Relaxed point defects in HgInAsSe (R3m)

Each is one defect in a periodic cell, named by the atoms that it adds and removes. Nearby atoms may have rearranged, and its site needn't be the most stable one. Unless it was free, the lattice is the bulk crystal's, which may come from another functional.

As in place of one Se atom (As13Hg12In12Se11, charge -1), relaxed in r2SCAN+rVV10:
48
Lattice="-8.6222 2.489 -7.0914 -2.1556 -8.7116 -7.0914 -10.7778 1.2445 7.0914" pbc="T T T"
As -10.788 -6.23 -11.629
In -10.743 -3.745 -10.787
Se -15.087 -3.741 -8.161
Se -10.781 -3.747 -8.161
Se -6.443 -3.717 -8.165
Se -4.317 -7.493 -8.118
Se -8.649 -0.003 -8.128
Hg -12.971 -4.991 -7.082
Hg -8.615 -4.978 -7.101
Hg -4.317 -4.997 -7.085
Hg -17.389 -4.893 -7.099
Hg -10.805 -1.27 -7.069
Hg -6.482 -1.232 -7.088
As -17.208 -4.984 -4.513
As -12.922 -4.98 -4.515
As -8.605 -4.971 -4.534
As -4.285 -4.975 -4.506
As -19.389 -1.222 -4.525
As -15.08 -1.241 -4.508
As -10.774 -1.249 -4.495
As -6.451 -1.225 -4.509
As -12.933 2.493 -4.493
In -10.758 -6.218 -3.681
In -6.45 -6.205 -3.691
In -17.247 -2.491 -3.702
In -12.931 -2.496 -3.67
In -8.598 -2.486 -3.691
In -4.296 -2.479 -3.689
In -15.093 1.247 -3.672
In -10.768 1.248 -3.681
In -6.456 1.279 -3.701
In -15.069 -6.214 -3.648
As -10.765 -6.237 -1.11
Se -8.644 -2.5 -1.072
Se -4.32 -2.493 -1.062
Se -10.791 1.233 -1.056
Se -6.479 1.246 -1.073
Se -12.915 -2.488 -1.046
Se -15.081 1.271 -1.049
Hg -12.785 -7.39 -0.049
Hg -10.817 -3.932 -0.022
Hg -6.514 -3.751 0.006
Hg -12.983 -0.02 0.024
Hg -8.648 -0.043 -0.002
Hg -4.347 -0.011 0.023
As -12.913 0.01 2.601
As -8.618 0.003 2.567
In -10.759 -1.245 3.431

As in place of one Se atom (As13Hg12In12Se11, charge +1), relaxed in r2SCAN+rVV10:
48
Lattice="-8.6222 2.489 -7.0914 -2.1556 -8.7116 -7.0914 -10.7778 1.2445 7.0914" pbc="T T T"
As -10.719 -6.233 -11.398
In -10.733 -3.636 -10.893
Se -10.757 -3.737 -8.268
Se -6.435 -3.879 -8.171
Se -15.265 -3.686 -8.226
Se -8.614 -0.299 -8.247
Hg -13.012 -4.892 -7.393
Hg -8.686 -5.002 -7.073
Hg -6.476 -1.475 -7.028
Hg -10.84 -1.342 -7.039
Hg -17.003 -5.237 -6.814
Hg -8.379 1.72 -6.693
As -12.953 -4.814 -4.801
As -4.322 -4.953 -4.575
As -8.722 -4.951 -4.508
As -10.771 -1.228 -4.5
As -6.448 -1.244 -4.483
As -15.104 -1.143 -4.485
As -12.857 2.528 -4.417
As -17.195 -4.913 -4.31
In -6.525 -6.134 -3.777
In -14.907 -6.082 -3.675
In -10.96 -6.097 -3.714
In -8.615 -2.475 -3.689
In -4.281 -2.48 -3.712
In -12.959 -2.436 -3.714
In -17.284 -2.346 -3.694
In -15.087 1.353 -3.674
In -10.738 1.21 -3.6
In -6.393 1.209 -3.587
As -11.614 -6.204 -1.148
Se -14.115 -6.093 -1.127
Se -4.336 -2.593 -1.086
Se -8.706 -2.519 -1.074
Se -12.88 -2.241 -1.11
Se -15.196 1.248 -1.054
Se -10.794 1.238 -1.002
Se -6.401 1.188 -0.986
Hg -10.902 -3.916 -0.189
Hg -14.889 -3.628 -0.059
Hg -8.652 -0.067 0.02
Hg -6.603 -3.748 0.057
Hg -13.017 0.14 0.143
Hg -4.575 -0.336 0.203
As -10.767 -3.65 2.421
As -8.6 0.113 2.572
As -12.924 0.105 2.693
In -10.727 -1.189 3.304

As in place of one Se atom (As13Hg12In12Se11, charge +1), loosely relaxed in HSE06:
48
Lattice="-8.6222 2.489 -7.0914 -2.1556 -8.7116 -7.0914 -10.7778 1.2445 7.0914" pbc="T T T"
As -10.715 -6.246 -11.407
In -10.729 -3.648 -10.888
Se -10.767 -3.75 -8.26
Se -6.437 -3.876 -8.169
Se -15.243 -3.688 -8.22
Se -8.613 -0.292 -8.232
Hg -13.008 -4.898 -7.363
Hg -8.69 -5.003 -7.074
Hg -6.469 -1.479 -7.035
Hg -10.844 -1.352 -7.048
Hg -16.971 -5.245 -6.819
Hg -8.373 1.755 -6.721
As -12.951 -4.808 -4.766
As -4.315 -4.951 -4.558
As -19.387 -1.168 -4.643
As -8.721 -4.952 -4.503
As -10.768 -1.226 -4.501
As -6.447 -1.247 -4.479
As -15.104 -1.142 -4.489
As -12.863 2.528 -4.413
As -17.196 -4.917 -4.314
In -6.521 -6.134 -3.773
In -14.911 -6.09 -3.696
In -10.958 -6.111 -3.733
In -8.616 -2.474 -3.682
In -4.276 -2.475 -3.705
In -17.274 -2.353 -3.691
In -12.958 -2.422 -3.715
In -15.087 1.349 -3.675
In -10.74 1.214 -3.603
In -6.389 1.209 -3.577
As -11.636 -6.165 -1.177
Se -14.113 -6.051 -1.166
Se -4.336 -2.59 -1.077
Se -8.714 -2.52 -1.07
Se -12.896 -2.266 -1.112
Se -15.183 1.247 -1.052
Se -10.794 1.249 -1.009
Se -6.411 1.19 -0.98
Hg -10.911 -3.905 -0.168
Hg -6.608 -3.746 0.048
Hg -14.901 -3.624 -0.049
Hg -8.663 -0.068 0.011
Hg -13.005 0.121 0.116
Hg -4.598 -0.342 0.207
As -8.603 0.098 2.569
As -12.921 0.098 2.673
In -10.729 -1.191 3.313

As in place of one Se atom (As13Hg12In12Se11, charge -1), relaxed in HSE06:
48
Lattice="-8.6222 2.489 -7.0914 -2.1556 -8.7116 -7.0914 -10.7778 1.2445 7.0914" pbc="T T T"
As -10.783 -6.228 -11.621
In -10.741 -3.743 -10.783
Se -15.087 -3.74 -8.161
Se -10.783 -3.747 -8.156
Se -6.447 -3.721 -8.162
Se -4.322 -7.49 -8.124
Se -8.649 -0.008 -8.132
Hg -12.975 -4.992 -7.088
Hg -8.618 -4.978 -7.108
Hg -4.319 -4.999 -7.091
Hg -17.395 -4.899 -7.104
Hg -10.806 -1.269 -7.076
Hg -6.484 -1.235 -7.093
As -17.211 -4.982 -4.51
As -12.921 -4.978 -4.513
As -8.602 -4.97 -4.534
As -4.284 -4.974 -4.504
As -19.388 -1.222 -4.519
As -15.079 -1.24 -4.505
As -10.773 -1.249 -4.494
As -6.449 -1.226 -4.506
As -12.933 2.493 -4.492
In -15.069 -6.212 -3.651
In -10.754 -6.216 -3.684
In -6.448 -6.205 -3.689
In -17.244 -2.489 -3.698
In -12.929 -2.494 -3.668
In -8.596 -2.485 -3.691
In -4.294 -2.48 -3.686
In -15.09 1.248 -3.669
In -10.766 1.249 -3.683
In -6.454 1.277 -3.694
As -10.772 -6.234 -1.11
Se -8.636 -2.497 -1.073
Se -4.321 -2.494 -1.059
Se -10.791 1.235 -1.059
Se -6.48 1.243 -1.065
Se -12.922 -2.486 -1.046
Se -15.082 1.26 -1.046
Hg -12.791 -7.395 -0.051
Hg -10.816 -3.924 -0.024
Hg -6.512 -3.753 0.001
Hg -12.982 -0.021 0.019
Hg -8.652 -0.045 -0.005
Hg -4.346 -0.012 0.017
As -12.914 0.01 2.603
As -8.614 0.003 2.57
In -10.757 -1.242 3.43

As in place of one Se atom (As13Hg12In12Se11, atomic moments summing to 0.7 μB), relaxed in HSE06:
48
Lattice="-8.6222 2.489 -7.0914 -2.1556 -8.7116 -7.0914 -10.7778 1.2445 7.0914" pbc="T T T"
As -10.768 -6.221 -11.633
In -10.759 -3.741 -10.783
Se -10.771 -3.743 -8.15
Se -4.313 -7.479 -8.126
Se -15.08 -3.732 -8.147
Se -6.448 -3.722 -8.14
Se -8.635 0.001 -8.133
Hg -12.962 -4.989 -7.099
Hg -8.615 -4.977 -7.095
Hg -17.371 -4.894 -7.112
Hg -15.115 -1.254 -7.082
Hg -10.801 -1.264 -7.082
As -17.221 -4.986 -4.513
As -12.93 -4.978 -4.519
As -8.621 -4.983 -4.506
As -4.299 -4.976 -4.504
As -10.776 -1.253 -4.5
As -19.393 -1.232 -4.516
As -15.088 -1.247 -4.497
As -6.456 -1.24 -4.507
As -12.937 2.49 -4.499
In -15.083 -6.22 -3.661
In -10.794 -6.242 -3.683
In -6.46 -6.217 -3.68
In -17.258 -2.502 -3.683
In -12.941 -2.498 -3.664
In -8.611 -2.493 -3.683
In -4.302 -2.486 -3.686
In -15.098 1.238 -3.665
In -10.776 1.242 -3.706
In -6.459 1.259 -3.697
As -10.758 -6.22 -1.081
Se -8.625 -2.493 -1.06
Se -4.311 -2.487 -1.056
Se -10.771 1.248 -1.074
Se -6.472 1.254 -1.063
Se -12.91 -2.48 -1.042
Se -15.072 1.267 -1.043
Hg -12.824 -7.408 -0.071
Hg -10.793 -3.898 -0.026
Hg -15.08 -3.743 -0.002
Hg -17.247 0.018 -0.003
Hg -12.963 -0.009 0.007
Hg -8.645 -0.029 -0.017
Hg -4.341 -0.007 0.01
As -12.916 0.007 2.593
As -8.619 -0.008 2.564
In -10.77 -1.253 3.422

One Hg vacancy (As12Hg11In12Se12), relaxed in r2SCAN+rVV10:
47
Lattice="-8.6222 2.489 -7.0914 -2.1556 -8.7116 -7.0914 -10.7778 1.2445 7.0914" pbc="T T T"
As -10.742 -6.199 -11.996
In -10.704 -3.903 -10.781
Se -15.09 -3.822 -8.171
Se -10.752 -3.643 -8.152
Se -9.105 0.831 -8.206
Se -6.471 -3.74 -8.092
Hg -10.845 -1.095 -7.129
Hg -12.899 -4.964 -7.032
Hg -8.741 -5.041 -7.041
Hg -17.348 -4.842 -6.961
As -12.917 -5.043 -4.464
As -8.62 -4.978 -4.478
As -15.089 -1.247 -4.538
As -10.792 -1.197 -4.547
As -12.897 2.452 -4.543
As -17.2 -4.995 -4.38
As -4.265 -5.047 -4.428
As -19.388 -1.203 -4.377
As -6.507 -1.168 -4.431
In -12.931 -2.516 -3.772
In -15.108 1.255 -3.772
In -10.613 1.336 -3.758
In -15.062 -6.399 -3.725
In -6.476 -6.266 -3.719
In -8.665 -2.477 -3.722
In -4.362 -2.515 -3.689
In -6.579 1.396 -3.691
In -17.203 -2.472 -3.638
In -10.729 -6.195 -3.52
Se -12.827 -2.551 -1.129
Se -4.488 -2.585 -1.091
Se -8.701 -2.442 -1.082
Se -1.684 0.415 -1.121
Se -6.385 1.228 -1.062
Se -10.704 1.29 -1.118
Se -15.089 1.362 -1.129
Se -10.92 -6.307 -0.931
Hg -12.904 0.014 -0.264
Hg -6.687 -3.856 -0.011
Hg -4.229 -0.123 -0.033
Hg -10.705 -3.893 0.132
Hg -8.6 0.027 0.062
Hg -14.975 -3.371 0.166
Hg -16.873 -0.089 0.163
As -13.049 -0.071 2.332
As -8.668 0.044 2.631
In -10.915 -1.138 3.37

One Hg vacancy (As12Hg11In12Se12, charge +2), loosely relaxed in r2SCAN+rVV10:
47
Lattice="-8.6222 2.489 -7.0914 -2.1556 -8.7116 -7.0914 -10.7778 1.2445 7.0914" pbc="T T T"
As -10.908 -6.197 -11.795
In -10.76 -3.645 -10.909
Se -10.733 -3.736 -8.266
Se -6.384 -3.982 -8.184
Se -14.977 -3.755 -8.175
Se -4.302 -7.559 -7.932
Hg -8.698 -5.036 -7.076
Hg -17.189 -4.849 -7.109
Hg -12.869 -5.016 -7.035
Hg -11.214 -1.436 -6.965
Se -9.458 1.876 -6.968
As -19.292 -1.364 -4.619
As -6.477 -1.269 -4.575
As -12.989 2.448 -4.565
As -17.113 -5.059 -4.521
As -12.845 -5.011 -4.462
As -8.598 -5.043 -4.528
As -4.35 -4.986 -4.5
As -15.041 -1.313 -4.542
As -10.752 -1.282 -4.483
In -6.454 1.272 -3.973
In -6.469 -6.3 -3.693
In -17.151 -2.573 -3.7
In -8.592 -2.563 -3.745
In -4.338 -2.513 -3.675
In -15.088 1.146 -3.706
In -10.837 1.229 -3.725
In -14.95 -6.297 -3.611
In -10.708 -6.236 -3.562
In -12.907 -2.526 -3.646
Se -6.62 1.308 -1.306
Se -8.572 -2.486 -1.12
Se -4.351 -2.407 -1.08
Se -15.103 1.28 -1.086
Se -10.777 1.257 -1.095
Se -10.845 -6.43 -0.99
Se -12.745 -2.453 -1.039
Hg -10.614 -3.967 -0.162
Hg -6.497 -3.771 -0.021
Hg -16.795 -0.409 0.046
Hg -8.644 -0.008 -0.034
Hg -12.954 0.086 -0.004
Hg -4.641 0.104 -0.018
Hg -14.811 -3.611 0.065
As -12.941 -0.044 2.599
As -8.553 0.017 2.552
In -10.717 -1.317 2.878

One Hg vacancy (As23Hg22In23Se23, charge -2), relaxed in r2SCAN+rVV10:
91
Lattice="0 2.489 14.1828 12.9334 -2.489 7.0914 10.7778 11.2006 0" pbc="T T T"
As 10.781 11.201 2.111
As 4.276 -0.012 2.577
As 6.461 3.744 2.597
As 8.635 7.514 2.576
In 12.777 10.05 3.33
In 4.288 2.477 3.388
In 8.616 2.497 3.417
In 6.487 6.243 3.394
In 10.779 6.251 3.387
Se 4.298 2.478 6.024
Se 8.656 2.463 6.041
Se 12.938 2.453 6.045
Se 6.464 6.21 6.03
Se 10.775 6.25 6.027
Se 15.085 6.225 6.023
Se 17.285 9.942 6.038
Se 8.634 9.97 5.977
Se 12.928 9.975 5.976
Se 11.04 -1.397 6.066
Hg 10.786 1.027 7.076
Hg 15.09 1.014 7.074
Hg 2.117 1.229 7.131
Hg 6.464 1.236 7.107
Hg 12.922 4.932 7.091
Hg 4.299 4.953 7.128
Hg 8.639 4.957 7.108
Hg 17.28 4.979 7.094
Hg 15.083 8.734 7.087
Hg 10.783 8.759 7.107
Hg 19.593 8.805 7.079
As 6.474 1.247 9.685
As 10.817 1.218 9.662
As 15.06 1.219 9.662
As 2.147 1.255 9.7
As 4.307 4.976 9.706
As 8.629 4.974 9.687
As 12.933 4.986 9.676
As 17.242 4.98 9.679
As 10.782 8.732 9.688
As 15.091 8.724 9.669
As 19.446 8.704 9.667
In 12.936 -0.182 10.418
In 21.715 7.559 10.421
In 8.644 -0.006 10.476
In 6.466 3.731 10.52
In 10.784 3.704 10.486
In 15.08 3.706 10.485
In 8.633 7.463 10.507
In 12.93 7.474 10.513
In 17.266 7.484 10.477
In 15.081 11.211 10.517
In 2.16 3.732 10.593
In 10.779 11.198 10.594
Se 8.641 -0.01 13.114
Se 12.933 -0.016 13.064
Se 6.437 3.722 13.144
Se 10.775 3.725 13.12
Se 15.077 3.732 13.12
Se 8.628 7.516 13.129
Se 12.922 7.519 13.137
Se 17.253 7.478 13.113
Se 15.063 11.223 13.135
Se 1.886 3.563 13.169
Se 10.778 11.527 13.167
Hg 12.931 2.438 14.222
Hg 8.612 2.468 14.217
Hg 4.13 2.593 14.173
Hg 6.48 6.234 14.198
Hg 10.77 6.223 14.203
Hg 15.078 6.238 14.203
Hg 19.429 6.23 14.188
Hg 21.589 9.938 14.221
Hg 17.214 9.993 14.196
Hg 8.814 10.076 14.168
Hg 12.745 10.081 14.171
As 8.618 2.492 16.793
As 12.934 2.468 16.794
As 10.782 6.233 16.782
As 15.088 6.225 16.779
As 19.414 6.228 16.768
As 12.932 10.005 16.758
As 17.258 9.959 16.775
As 21.577 9.968 16.794
In 6.438 1.255 17.594
In 12.927 4.961 17.608
In 17.253 4.982 17.602
In 15.072 8.729 17.571
In 19.419 8.717 17.613
In 10.758 1.25 17.674
Se 17.211 4.948 20.227
Se 19.434 8.722 20.23

One Hg vacancy (As12Hg11In12Se12, charge +2), relaxed in HSE06:
47
Lattice="-8.6222 2.489 -7.0914 -2.1556 -8.7116 -7.0914 -10.7778 1.2445 7.0914" pbc="T T T"
As -10.914 -6.202 -11.769
In -10.764 -3.646 -10.899
Se -10.74 -3.753 -8.257
Se -6.387 -3.955 -8.184
Se -14.988 -3.756 -8.171
Se -4.296 -7.567 -7.933
Hg -8.688 -5.038 -7.088
Hg -17.19 -4.861 -7.11
Hg -12.887 -5.027 -7.044
Hg -11.212 -1.457 -6.977
Se -9.418 1.933 -6.949
As -19.299 -1.363 -4.606
As -6.472 -1.277 -4.561
As -12.99 2.457 -4.556
As -17.12 -5.052 -4.515
As -12.849 -5.013 -4.466
As -8.599 -5.036 -4.535
As -4.347 -4.986 -4.5
As -15.041 -1.307 -4.541
As -10.757 -1.287 -4.489
In -6.45 1.261 -3.958
In -6.47 -6.288 -3.691
In -17.15 -2.566 -3.7
In -8.595 -2.559 -3.735
In -4.326 -2.514 -3.673
In -15.086 1.152 -3.704
In -10.846 1.22 -3.728
In -14.951 -6.295 -3.616
In -10.706 -6.233 -3.574
In -12.908 -2.528 -3.65
Se -6.601 1.296 -1.287
Se -8.578 -2.49 -1.114
Se -4.348 -2.424 -1.079
Se -10.779 1.25 -1.098
Se -15.102 1.268 -1.083
Se -10.811 -6.399 -1.008
Se -12.766 -2.464 -1.043
Hg -10.627 -3.956 -0.151
Hg -6.502 -3.774 -0.027
Hg -8.647 -0.012 -0.047
Hg -12.952 0.08 -0.022
Hg -4.629 0.08 -0.016
Hg -14.829 -3.61 0.061
Hg -16.797 -0.4 0.054
As -8.55 0.019 2.544
As -12.942 -0.036 2.588
In -10.718 -1.31 2.856

One Hg vacancy (As12Hg11In12Se12), loosely relaxed in HSE06:
47
Lattice="-8.6222 2.489 -7.0914 -2.1556 -8.7116 -7.0914 -10.7778 1.2445 7.0914" pbc="T T T"
As -10.739 -6.198 -11.958
In -10.704 -3.897 -10.77
Se -15.093 -3.812 -8.165
Se -9.159 0.814 -8.243
Se -6.468 -3.738 -8.093
Se -10.753 -3.646 -8.141
Hg -10.863 -1.107 -7.121
Hg -12.904 -4.966 -7.045
Hg -8.739 -5.041 -7.046
Hg -17.346 -4.853 -6.97
As -12.908 -5.037 -4.471
As -8.618 -4.977 -4.477
As -15.093 -1.248 -4.535
As -10.788 -1.193 -4.536
As -12.892 2.454 -4.533
As -4.265 -5.05 -4.421
As -17.201 -4.995 -4.383
As -19.39 -1.202 -4.382
As -6.508 -1.167 -4.424
In -12.928 -2.513 -3.773
In -15.104 1.257 -3.772
In -15.052 -6.391 -3.745
In -6.476 -6.264 -3.712
In -8.662 -2.478 -3.714
In -4.363 -2.517 -3.71
In -10.613 1.336 -3.748
In -6.573 1.391 -3.68
In -17.209 -2.472 -3.633
In -10.726 -6.194 -3.526
Se -1.723 0.382 -1.153
Se -4.47 -2.576 -1.115
Se -12.841 -2.538 -1.13
Se -8.693 -2.451 -1.074
Se -6.387 1.228 -1.051
Se -15.082 1.345 -1.128
Se -10.722 1.28 -1.108
Se -10.895 -6.292 -0.94
Hg -12.907 0.011 -0.246
Hg -6.668 -3.847 -0.021
Hg -4.247 -0.135 -0.027
Hg -8.604 0.023 0.048
Hg -10.715 -3.885 0.122
Hg -14.975 -3.321 0.182
Hg -16.829 -0.113 0.18
As -13.045 -0.067 2.355
As -8.659 0.049 2.622
In -10.902 -1.133 3.348

One Hg vacancy (As12Hg11In12Se12, charge -2), relaxed in HSE06:
47
Lattice="-8.6222 2.489 -7.0914 -2.1556 -8.7116 -7.0914 -10.7778 1.2445 7.0914" pbc="T T T"
As -10.771 -6.218 -11.962
In -10.758 -3.891 -10.797
Se -15.095 -3.745 -8.15
Se -10.781 -3.7 -8.154
Se -4.098 -7.606 -8.116
Se -6.454 -3.727 -8.132
Se -8.635 0.256 -8.119
Hg -4.36 -5.168 -7.122
Hg -12.934 -4.997 -7.063
Hg -8.662 -5 -7.094
Hg -17.371 -4.916 -7.098
Hg -10.656 -1.151 -7.132
Hg -6.656 -1.191 -7.125
As -17.259 -4.99 -4.498
As -12.926 -4.989 -4.48
As -8.607 -4.971 -4.5
As -4.263 -4.993 -4.521
As -19.415 -1.255 -4.498
As -15.079 -1.241 -4.497
As -10.767 -1.202 -4.523
As -6.457 -1.197 -4.523
As -12.891 2.478 -4.522
In -6.429 -6.223 -3.698
In -17.25 -2.495 -3.674
In -12.899 -2.481 -3.682
In -8.605 -2.458 -3.7
In -4.311 -2.488 -3.711
In -15.064 1.267 -3.685
In -10.63 1.329 -3.719
In -6.593 1.338 -3.709
In -15.109 -6.213 -3.604
In -10.747 -6.207 -3.594
Se -12.936 -2.515 -1.054
Se -8.637 -2.487 -1.06
Se -4.308 -2.484 -1.073
Se -10.79 1.241 -1.071
Se -6.443 1.226 -1.065
Se -15.115 1.257 -1.057
Se -10.933 -6.314 -1.015
Hg -10.788 -3.874 -0.008
Hg -6.473 -3.735 0.002
Hg -13.006 -0.038 0.003
Hg -8.644 0.012 0.026
Hg -4.176 0.065 -0.04
As -12.915 0.009 2.587
As -8.628 0.01 2.61
In -10.778 -1.271 3.485

One Hg vacancy (As12Hg11In12Se12, charge -1, atomic moments summing to 0.5 μB), relaxed in HSE06:
47
Lattice="-8.6222 2.489 -7.0914 -2.1556 -8.7116 -7.0914 -10.7778 1.2445 7.0914" pbc="T T T"
As -10.76 -6.215 -11.475
In -10.762 -3.665 -10.787
Se -10.782 -3.725 -8.156
Se -4.075 -7.627 -8.09
Se -15.1 -3.748 -8.139
Se -6.464 -3.732 -8.12
Se -8.645 0.288 -8.096
Hg -4.345 -5.165 -7.168
Hg -10.664 -1.16 -7.178
Hg -6.651 -1.177 -7.172
Hg -8.65 -4.994 -7.063
Hg -17.369 -4.93 -7.114
Hg -15.097 -1.247 -7.084
Hg -12.957 -4.996 -7.047
As -4.314 -4.97 -4.558
As -10.77 -1.263 -4.564
As -6.461 -1.257 -4.562
As -12.947 2.506 -4.565
As -17.193 -4.975 -4.507
As -12.91 -4.991 -4.468
As -8.611 -4.975 -4.472
As -19.369 -1.208 -4.507
As -15.09 -1.247 -4.498
In -6.435 -6.223 -3.674
In -17.25 -2.496 -3.651
In -12.92 -2.485 -3.686
In -8.607 -2.466 -3.677
In -4.299 -2.483 -3.716
In -10.822 1.221 -3.731
In -6.395 1.217 -3.701
In -15.08 1.251 -3.691
In -15.069 -6.229 -3.591
In -10.744 -6.207 -3.569
Se -12.935 -2.502 -1.06
Se -4.317 -2.489 -1.085
Se -6.466 1.239 -1.07
Se -15.107 1.253 -1.064
Se -10.767 1.255 -1.094
Se -10.947 -6.321 -0.977
Se -8.642 -2.491 -1.049
Hg -4.188 0.064 -0.088
Hg -10.799 -3.864 -0.023
Hg -12.987 -0.024 -0.01
Hg -8.653 -0.008 0.039
As -12.912 0.013 2.577
As -8.624 0.023 2.619
In -10.774 -1.23 3.494
